Relaxed crystal structures

K11Cd2Sb5 (P-1), relaxed in r2SCAN+rVV10:
{"group": "P-1", "cell": {"a": 9.869, "b": 11.942, "c": 12.774, "alpha": 103.54, "beta": 97.24, "gamma": 107.61}, "sites": [["K", "2i", 0.054, 0.2069, 0.2668], ["K", "2i", 0.1261, 0.4067, 0.0169], ["K", "2i", 0.1428, 0.9245, 0.0362], ["K", "2i", 0.2058, 0.0594, 0.5711], ["K", "2i", 0.2058, 0.5786, 0.5703], ["K", "2i", 0.3056, 0.3946, 0.776], ["K", "2i", 0.3429, 0.9082, 0.7839], ["K", "2i", 0.3663, 0.8262, 0.4404], ["K", "2i", 0.365, 0.334, 0.469], ["K", "2i", 0.3958, 0.7508, 0.1415], ["K", "2i", 0.4157, 0.2712, 0.1351], ["Cd", "2i", 0.0543, 0.5428, 0.2824], ["Cd", "2i", 0.0539, 0.8752, 0.2859], ["Sb", "2i", 0.0004, 0.2641, 0.5518], ["Sb", "2i", 0.1899, 0.1318, 0.8655], ["Sb", "2i", 0.1915, 0.6472, 0.8661], ["Sb", "2i", 0.3389, 0.5276, 0.2997], ["Sb", "2i", 0.3403, 0.0442, 0.308]]}

CdSb (Pbca), relaxed in r2SCAN+rVV10:
{"group": "Pbca", "cell": {"a": 6.494, "b": 8.284, "c": 8.574}, "sites": [["Cd", "8c", 0.4545, 0.1207, 0.8666], ["Sb", "8c", 0.1399, 0.074, 0.1034]]}

Cd13Sb10 (P1), relaxed in r2SCAN+rVV10:
{"group": "P1", "cell": {"a": 8.704, "b": 8.768, "c": 8.717, "alpha": 97.37, "beta": 97.37, "gamma": 96.75}, "sites": [["Cd", "1a", 0.3348, 0.6508, 0.2289], ["Cd", "1a", 0.0988, 0.49, 0.5632], ["Cd", "1a", 0.5284, 0.1786, 0.4748], ["Cd", "1a", 0.8827, 0.0144, 0.346], ["Cd", "1a", 0.2905, 0.9408, 0.0067], ["Cd", "1a", -0.0554, 0.3261, 0.9291], ["Cd", "1a", 0.5019, 0.491, 0.8231], ["Cd", "1a", 0.7767, 0.5168, 0.4146], ["Cd", "1a", 0.3806, 0.8648, 0.5313], ["Cd", "1a", 0.0369, 0.9934, 0.6681], ["Cd", "1a", 0.621, 0.0765, 0.9731], ["Cd", "1a", 0.9205, 0.6663, 0.0572], ["Cd", "1a", 0.318, 0.355, 0.0261], ["Sb", "1a", 0.5563, 0.9198, 0.2462], ["Sb", "1a", 0.1915, 0.6133, 0.8881], ["Sb", "1a", 0.8507, 0.2572, 0.5986], ["Sb", "1a", 0.3544, 0.1322, 0.7497], ["Sb", "1a", 0.6868, 0.4054, 0.0935], ["Sb", "1a", 0.0572, 0.7528, 0.3897], ["Sb", "1a", 0.0901, 0.1402, 0.1462], ["Sb", "1a", 0.3052, 0.3647, 0.368], ["Sb", "1a", 0.6079, 0.6776, 0.6214], ["Sb", "1a", 0.8215, 0.8749, 0.854]]}

Cd3Sb2 (P42/nmc), relaxed in r2SCAN+rVV10:
{"group": "P4_2/nmc", "origin": 1, "cell": {"a": 9.564, "c": 13.267}, "sites": [["Cd", "8g", 0, 0.2145, 0.124], ["Cd", "8g", 0, 0.2833, 0.3932], ["Cd", "8g", 0, 0.2559, 0.634], ["Sb", "4c", 0, 0, 0.2681], ["Sb", "4d", 0, 0.5, 0.2473], ["Sb", "8f", 0.2413, 0.2413, 0]]}

Cd3Sb2 (P21/m), relaxed in r2SCAN+rVV10:
{"group": "P2_1/m", "cell": {"a": 9.519, "b": 9.542, "c": 13.187, "beta": 90.34}, "sites": [["Cd", "2e", 0.0104, 0.25, 0.114], ["Cd", "2e", 0.0428, 0.25, 0.875], ["Cd", "2e", 0.444, 0.25, 0.412], ["Cd", "2e", 0.4889, 0.25, 0.8381], ["Cd", "2e", 0.5635, 0.25, 0.1552], ["Cd", "2e", 0.9503, 0.25, 0.3602], ["Cd", "4f", 0.2188, 0.0284, 0.6359], ["Cd", "4f", 0.2467, 0.5274, 0.3705], ["Cd", "4f", 0.3002, 0.0013, 0.1051], ["Sb", "2e", 0.1778, 0.25, 0.498], ["Sb", "2e", 0.2899, 0.25, 0.996], ["Sb", "2e", 0.7144, 0.25, 0.4915], ["Sb", "2e", 0.7561, 0.25, 0.9953], ["Sb", "4f", 0.0197, 0.5007, 0.2331], ["Sb", "4f", 0.4856, 0.5049, 0.7277]]}

Cd3Sb2 (P-1), relaxed in r2SCAN+rVV10:
{"group": "P-1", "cell": {"a": 9.509, "b": 9.524, "c": 13.195, "alpha": 89.16, "beta": 90.48, "gamma": 89.95}, "sites": [["Cd", "2i", 0.4539, 0.2271, 0.4037], ["Cd", "2i", 0.9576, 0.2247, 0.3704], ["Cd", "2i", 0.2807, 0.4537, 0.1266], ["Cd", "2i", 0.2767, 0.9521, 0.1028], ["Cd", "2i", 0.5544, 0.2678, 0.1466], ["Cd", "2i", -0.0043, 0.2627, 0.1215], ["Cd", "2i", 0.2553, 0.54, 0.3773], ["Cd", "2i", 0.2443, 0.9801, 0.3492], ["Cd", "2i", 0.0423, 0.2656, 0.8786], ["Cd", "2i", 0.4764, 0.2582, 0.8529], ["Cd", "2i", 0.2336, 0.0534, 0.6464], ["Cd", "2i", 0.2233, 0.4988, 0.6185], ["Sb", "2i", 0.194, 0.2577, 0.4949], ["Sb", "2i", 0.2772, 0.2125, 1.0061], ["Sb", "2i", 0.7171, 0.2224, 0.4953], ["Sb", "2i", 0.2448, 0.6958, 0.0065], ["Sb", "2i", 0.0023, -0.002, 0.2237], ["Sb", "2i", 0.5159, 0.5062, 0.2749], ["Sb", "2i", 0.0154, 0.5042, 0.2503], ["Sb", "2i", 0.5141, 0.0097, 0.2494]]}

KCd4Sb3 (R-3m), relaxed in r2SCAN+rVV10:
{"group": "R-3m", "cell": {"a": 4.742, "c": 37.514}, "sites": [["K", "3a", 0, 0, 0], ["Cd", "6c", 0, 0, 0.4121], ["Cd", "6c", 0, 0, 0.1987], ["Sb", "6c", 0, 0, 0.2736], ["Sb", "3b", 0, 0, 0.5]]}

Cd13Sb10 (P-1), relaxed in r2SCAN+rVV10:
{"group": "P-1", "cell": {"a": 8.755, "b": 11.481, "c": 13.043, "alpha": 89.95, "beta": 90.24, "gamma": 100.91}, "sites": [["Cd", "2i", 0.4769, 0.1116, 0.5522], ["Cd", "2i", 0.1601, 0.2724, 0.7942], ["Cd", "2i", 0.5688, 0.075, 0.9092], ["Cd", "2i", 0.9418, 0.9314, 0.9062], ["Cd", "2i", 0.3257, 0.2152, 0.2914], ["Cd", "2i", 0.0166, 0.3808, 0.0437], ["Cd", "2i", 0.8284, 0.2157, 0.7113], ["Cd", "2i", 0.8495, 0.4477, 0.5569], ["Cd", "2i", 0.4374, 0.429, 0.5932], ["Cd", "2i", 0.1409, 0.5476, 0.6926], ["Cd", "2i", 0.6486, 0.2563, 0.1944], ["Cd", "2i", 0.9751, 0.1126, 0.4476], ["Cd", "2i", 0.5043, 0.3755, 0.9541], ["Sb", "2i", 0.5967, 0.319, 0.4264], ["Sb", "2i", 0.2521, 0.5032, 0.9008], ["Sb", "2i", 0.8947, 0.176, 0.9271], ["Sb", "2i", 0.3825, 0.1712, 0.0709], ["Sb", "2i", 0.7515, 1.0008, 0.5998], ["Sb", "2i", 0.108, 0.3185, 0.5693], ["Sb", "2i", 0.1467, 0.8937, 0.7513], ["Sb", "2i", 0.3589, 0.1113, 0.7524], ["Sb", "2i", 0.6386, 0.389, 0.7543], ["Sb", "2i", 0.8524, 0.6085, 0.7548]]}

Cd13Sb10 (P-1), relaxed in r2SCAN+rVV10:
{"group": "P-1", "cell": {"a": 11.48, "b": 11.559, "c": 11.535, "alpha": 68.87, "beta": 69.21, "gamma": 69.07}, "sites": [["Cd", "2i", 0.3828, 0.2884, 0.1876], ["Cd", "2i", 0.6919, 0.3769, 0.7848], ["Cd", "2i", 0.7832, 0.1903, 0.3818], ["Cd", "2i", 0.4622, 0.3753, 0.5544], ["Cd", "2i", 0.5506, 0.9659, 0.3748], ["Cd", "2i", 0.874, 0.5509, 0.463], ["Cd", "2i", 0.802, 0.1266, 0.7031], ["Cd", "2i", 0.0313, 0.9906, 0.864], ["Cd", "2i", 0.7022, 0.311, 0.1325], ["Cd", "2i", 0.9727, 0.2674, 0.8707], ["Cd", "2i", 0.9262, 0.5236, 0.1372], ["Cd", "2i", 0.6277, 0.9355, 0.037], ["Cd", "2i", 0.1321, 0.2061, 0.2955], ["Sb", "2i", 0.0231, 0.7326, 0.8765], ["Sb", "2i", 0.8745, 0.53, 0.7243], ["Sb", "2i", 0.7288, 0.3747, 0.5199], ["Sb", "2i", 0.4834, 0.771, 0.6222], ["Sb", "2i", 0.6229, 0.9791, 0.7742], ["Sb", "2i", 0.7653, 0.1232, 0.9849], ["Sb", "2i", 0.3266, 0.3214, 0.817], ["Sb", "2i", 0.4326, 0.4278, 0.9274], ["Sb", "2i", 0.0713, 0.0718, 0.5632], ["Sb", "2i", 0.1856, 0.1803, 0.6678]]}

Cd13Sb10 (P-1), relaxed in r2SCAN+rVV10:
{"group": "P-1", "cell": {"a": 8.755, "b": 8.695, "c": 17.356, "alpha": 97.14, "beta": 97.5, "gamma": 96.88}, "sites": [["Cd", "2i", 0.4795, 0.567, 0.8236], ["Cd", "2i", 0.1618, 0.4786, 0.532], ["Cd", "2i", 0.5714, 0.1646, 0.4906], ["Cd", "2i", 0.9442, 0.0261, 0.419], ["Cd", "2i", 0.3313, 0.9294, 0.7524], ["Cd", "2i", 0.0235, 0.3362, 0.7124], ["Cd", "2i", 0.831, 0.5086, 0.9631], ["Cd", "2i", 0.8502, 0.8918, 0.0032], ["Cd", "2i", 0.4385, 0.8349, 0.01], ["Cd", "2i", 0.1428, 0.8526, 0.123], ["Cd", "2i", 0.6519, 0.0684, 0.7212], ["Cd", "2i", 0.9814, 0.6629, 0.781], ["Cd", "2i", 0.5045, 0.4281, 0.6559], ["Sb", "2i", 0.5996, 0.8966, 0.8734], ["Sb", "2i", 0.2528, 0.5975, 0.2037], ["Sb", "2i", 0.8952, 0.2501, 0.5514], ["Sb", "2i", 0.3812, 0.1055, 0.6203], ["Sb", "2i", 0.7532, 0.394, 0.3033], ["Sb", "2i", 0.107, 0.7488, 0.9441], ["Sb", "2i", 0.1448, 0.1425, 0.32], ["Sb", "2i", 0.358, 0.3553, 0.4304], ["Sb", "2i", 0.6364, 0.6298, 0.0708], ["Sb", "2i", 0.8489, 0.854, 0.1787]]}
